Relaxed surfaces of TlTa3O8F2 (Cmmm)

Miller indices refer to the conventional cell with roughly a = 7.4 Å, b = 12.8 Å, c = 4.0 Å. A slab's termination, or an adsorbate's site, needn't be the most stable one. Unless it was free, the lattice is the bulk crystal's, which may come from another functional.

A (111) slab (16 F, 64 O, 24 Ta and 8 Tl atoms), relaxed in r2SCAN with the first 42 atoms held:
112
Lattice="8.4979 0 0 1.8713 13.4884 0 0 0 28.4869" pbc="T T F"
O 7.072 5.028 12.244
O 3.758 11.772 12.244
O 8.243 2.532 12.275
O 4.929 9.276 12.275
O 4.94 6.666 12.97
O 10.125 13.411 12.97
O 2.78 1.366 13.252
Ta 7.029 1.366 13.252
F 1.124 4.738 13.252
Ta 5.373 4.738 13.252
Ta 3.716 8.11 13.252
O 7.965 8.11 13.252
Ta 2.059 11.482 13.252
F 6.308 11.482 13.252
O 5.805 2.81 13.533
O 2.492 9.554 13.533
O 5.816 0.2 14.228
O 2.503 6.944 14.228
O 3.674 4.448 14.259
O 8.858 11.192 14.259
Tl 3.707 1.821 14.946
F 7.956 1.821 14.946
Ta 2.05 5.193 14.946
O 6.299 5.193 14.946
F 4.643 8.565 14.946
Tl 8.892 8.565 14.946
O 2.986 11.938 14.946
Ta 7.235 11.938 14.946
O 8.925 5.939 15.634
O 5.612 12.683 15.634
O 1.598 3.442 15.664
O 6.783 10.187 15.664
O 1.609 0.833 16.359
O 6.794 7.577 16.359
Ta 0.385 2.277 16.641
O 4.634 2.277 16.641
F 2.977 5.649 16.641
Ta 7.226 5.649 16.641
O 1.321 9.021 16.641
Ta 5.57 9.021 16.641
Ta 3.913 12.393 16.641
F 8.162 12.393 16.641
O 7.243 3.523 6.727
O 3.929 10.267 6.727
O 2.594 3.411 8.172
O 7.779 10.155 8.172
F 3.871 0.023 8.254
Ta 6.617 3.319 8.32
F 9.056 6.767 8.254
Ta 3.304 10.063 8.32
O 6.235 1.533 8.63
O 5.084 4.299 8.62
O 2.922 8.277 8.63
O 1.771 11.044 8.62
Tl 1.756 1.731 8.72
Tl 6.94 8.476 8.72
O 2.969 5.819 9.625
O 8.153 12.564 9.625
Ta 4.964 0.47 9.735
F 7.945 3.823 9.704
Ta 1.651 7.214 9.735
F 4.632 10.567 9.704
O 0.975 0.278 9.85
Ta 3.586 4.074 9.88
O 6.16 7.022 9.85
Ta 8.771 10.818 9.88
O 3.934 2.018 10.102
O 9.119 8.762 10.102
O 1.84 3.596 10.82
O 7.025 10.34 10.82
O 9.093 6.06 10.891
O 5.78 12.804 10.891
F 6.101 0.987 11.488
O 4.525 4.339 11.492
F 2.787 7.731 11.488
O 9.71 11.084 11.492
Ta 8.742 4.261 11.57
Ta 5.429 11.005 11.57
Tl 1.77 0.644 11.733
Tl 6.954 7.388 11.733
O 7.662 3.766 16.847
O 4.348 10.511 16.847
O 7.607 1.09 17.514
O 4.294 7.835 17.514
O 5.535 5.427 17.65
O 2.222 12.171 17.65
Tl 5.656 2.828 18.268
O 8.119 6.092 18.328
Tl 2.343 9.572 18.268
O 4.806 12.836 18.328
F 1.211 2.715 18.36
F 6.395 9.459 18.36
Ta 4.046 6.192 18.489
Ta 9.23 12.936 18.489
O 5.529 0.192 19.064
O 2.216 6.936 19.064
O 3.46 4.428 19.156
O 8.644 11.172 19.156
Ta 9.073 6.552 19.79
Ta 5.76 13.296 19.79
O 6.535 3.25 19.921
O 3.222 9.994 19.921
F 8.208 0.002 20.026
F 4.895 6.747 20.026
O 3.043 1.469 20.275
O 8.228 8.213 20.275
Ta 2.425 3.433 20.384
Ta 7.61 10.177 20.384
O 0.993 4.857 20.533
O 6.178 11.602 20.533
O 3.17 3.771 21.876
O 8.354 10.516 21.876

A (111) slab (8 F, 32 O, 12 Ta and 4 Tl atoms), relaxed in r2SCAN with the first 21 atoms held:
56
Lattice="7.5141 0 0 3.747 7.6271 0 0 0 27.7615" pbc="T T F"
Ta 3.757 2.065 11.557
Tl 7.514 2.065 11.557
O 5.631 5.879 11.557
F 9.388 5.879 11.557
O 2.372 0.937 12.244
O 5.129 0.887 12.275
O 3.709 7.374 12.97
F 3.757 3.098 13.252
O 7.514 3.098 13.252
Ta 5.631 6.911 13.252
Ta 9.388 6.911 13.252
O 7.552 6.449 13.533
O 9.899 5.308 14.228
O 5.142 5.259 14.259
O 1.884 0.317 14.946
F 5.641 0.317 14.946
Ta 3.757 4.13 14.946
Tl 7.514 4.13 14.946
O 2.372 3.002 15.634
O 5.129 2.952 15.664
O 7.476 1.812 16.359
O 7.216 6.158 6.067
O 4.499 0.996 7.229
Ta 7.51 6.927 7.607
F 1.847 3.298 8.307
O 5.769 3.84 8.286
O 8.922 6.039 8.483
Tl 5.886 1.781 8.568
O 6.035 6.543 8.78
Ta 9.338 4.572 9.652
O 3.663 5.137 9.68
Ta 5.564 4.996 9.801
F 3.83 1.028 9.927
O 7.311 0.996 9.872
O 7.517 4.402 10.222
O 5.135 3.193 10.895
O 2.299 3.187 10.999
Ta 1.885 1.328 16.429
Ta 5.623 1.382 16.557
F 3.801 5.04 16.813
O 3.786 0.955 16.882
O 7.332 4.715 16.896
O 9.901 7.308 17.526
O 5.107 7.35 17.632
Tl 7.513 6.274 18.197
O 1.887 2.318 18.39
Ta 3.742 6.409 18.397
F 5.666 2.185 18.489
O 9.871 4.974 19.132
O 5.185 5.062 19.281
Ta 1.939 3.352 19.803
O 7.635 7.362 19.778
Ta 5.571 3.454 19.946
F 3.67 7.33 20.02
O 7.497 3.421 20.34
O 3.778 3.065 20.549

A (021) slab (16 F, 64 O, 24 Ta and 8 Tl atoms), relaxed in r2SCAN with the first 42 atoms held:
112
Lattice="8.4979 0 0 -1.8358 13.4933 0 0 0 28.4517" pbc="T T F"
Ta 3.322 0.458 11.807
O 7.571 0.458 11.807
O 0.739 3.831 11.807
Ta 4.988 3.831 11.807
O 2.404 7.204 11.807
Ta 6.653 7.204 11.807
Ta -0.179 10.578 11.807
O 4.07 10.578 11.807
O 5.44 5.705 12.066
O 0.273 12.452 12.066
O 2.098 1.564 12.776
O 3.364 4.13 12.776
O 5.429 8.311 12.776
O 6.695 10.877 12.776
Tl 0 0 13.501
F 4.249 0 13.501
Ta 1.666 3.373 13.501
F 5.914 3.373 13.501
F -0.918 6.747 13.501
Tl 3.331 6.747 13.501
F 0.748 10.12 13.501
Ta 4.997 10.12 13.501
O -0.033 2.617 14.226
O 1.233 5.182 14.226
O 3.298 9.363 14.226
O 4.564 11.929 14.226
O 6.389 1.041 14.936
O 1.222 7.788 14.936
O 2.592 2.916 15.195
Ta 6.841 2.916 15.195
Ta 0.009 6.289 15.195
O 4.258 6.289 15.195
Ta 1.674 9.662 15.195
O 5.923 9.662 15.195
O -0.909 13.036 15.195
Ta 3.34 13.036 15.195
O 7.293 4.79 15.454
O 2.127 11.537 15.454
O 3.951 0.649 16.164
O 5.218 3.215 16.164
O 7.282 7.396 16.164
O 0.051 9.961 16.164
O 0.668 1.763 6.561
O 2.29 4.964 6.575
O 5.809 9.586 7.919
Ta 2.894 4.655 8.149
O 4.041 6.503 8.133
Ta 1.196 1.473 8.162
O 2.692 2.735 8.211
O -1.586 13.059 8.286
O 3.993 11.556 8.372
Ta 4.725 8.17 8.549
O 5.632 1.406 8.554
O 0.372 8.157 8.594
Ta 5.883 11.521 8.64
O 7.148 4.921 8.67
O 0.066 2.477 9.252
O 1.465 5.097 9.277
O 3.46 9.085 9.409
F -0.945 10.765 9.948
Ta -0.303 4.341 9.962
F 5.848 7.693 10.025
F 2.416 0.753 10.096
F 4.192 4.295 10.078
Tl 6.616 1.123 10.211
Tl 1.307 7.588 10.202
Ta 3.285 11.135 10.246
O 5.361 11.792 10.323
O 1.535 10.447 10.786
O 2.762 12.848 10.77
O -0.595 6.109 10.93
O 6.676 3.498 10.968
O 4.56 1.927 11.632
O -0.585 8.692 11.664
Ta 3.526 2.475 16.744
Ta 6.816 9.296 16.81
Tl 5.211 6.183 16.879
F 2.549 9.224 16.93
Tl 0.053 12.546 16.852
F 4.23 12.608 16.926
F 7.734 2.528 16.961
F 0.875 5.834 16.958
O 1.826 1.728 17.59
O 3.079 4.28 17.564
O 5.102 8.478 17.555
O 6.371 11.036 17.575
O 8.096 0.2 18.337
O 2.994 6.955 18.347
O 4.332 2.107 18.544
O -0.883 8.771 18.547
O 0.824 12.183 18.597
Ta 0.409 1.829 18.744
Ta 2.149 5.334 18.737
O 0.713 3.853 18.828
O 5.644 5.7 18.803
Ta 3.651 8.796 18.787
O 3.971 10.652 18.82
Ta 5.268 12.045 18.774
Tl 7.367 4.755 19.059
O 0.545 6.295 19.642
O 7.161 2.523 19.653
O 1.949 9.093 19.699
O 3.963 13.17 19.709
Ta 5.483 1.544 19.876
Ta 0.278 8.207 19.879
F 1.244 1.373 20.328
F 2.983 4.893 20.319
F 4.573 8.321 20.312
F 6.232 11.625 20.296
Tl 1.527 11.858 20.723
O 4.756 1.84 21.419
O -0.387 8.586 21.431

A (110) slab (4 F, 16 O, 6 Ta and 2 Tl atoms), relaxed in r2SCAN with the first 11 atoms held:
28
Lattice="3.9688 0 0 0 7.5141 0 0 0 27.8682" pbc="T T F"
Ta 0 1.884 12.028
O 1.984 1.884 12.028
Ta 0 5.641 12.028
F 1.984 5.641 12.028
O 0 7.476 12.569
O 0 5.129 13.905
O 0 2.372 13.963
Tl 0 0 15.284
O 1.984 0 15.284
Ta 0 3.757 15.284
F 1.984 3.757 15.284
O 0 0.108 7.299
O 1.984 4.018 8.362
Tl 0 3.788 8.851
Ta 0 0.046 9.02
F 1.984 7.485 9.256
O 0 1.673 9.96
O 0 5.933 10.053
O 0 3.796 11.518
O 0 5.34 16.511
O 0 2.549 16.641
O 0 0.173 18.098
Ta 0 5.74 18.346
F 1.984 2.085 18.58
O 1.984 5.837 18.615
Ta 0 1.993 18.893
O 0 3.972 19.032
O 0 1.528 20.544
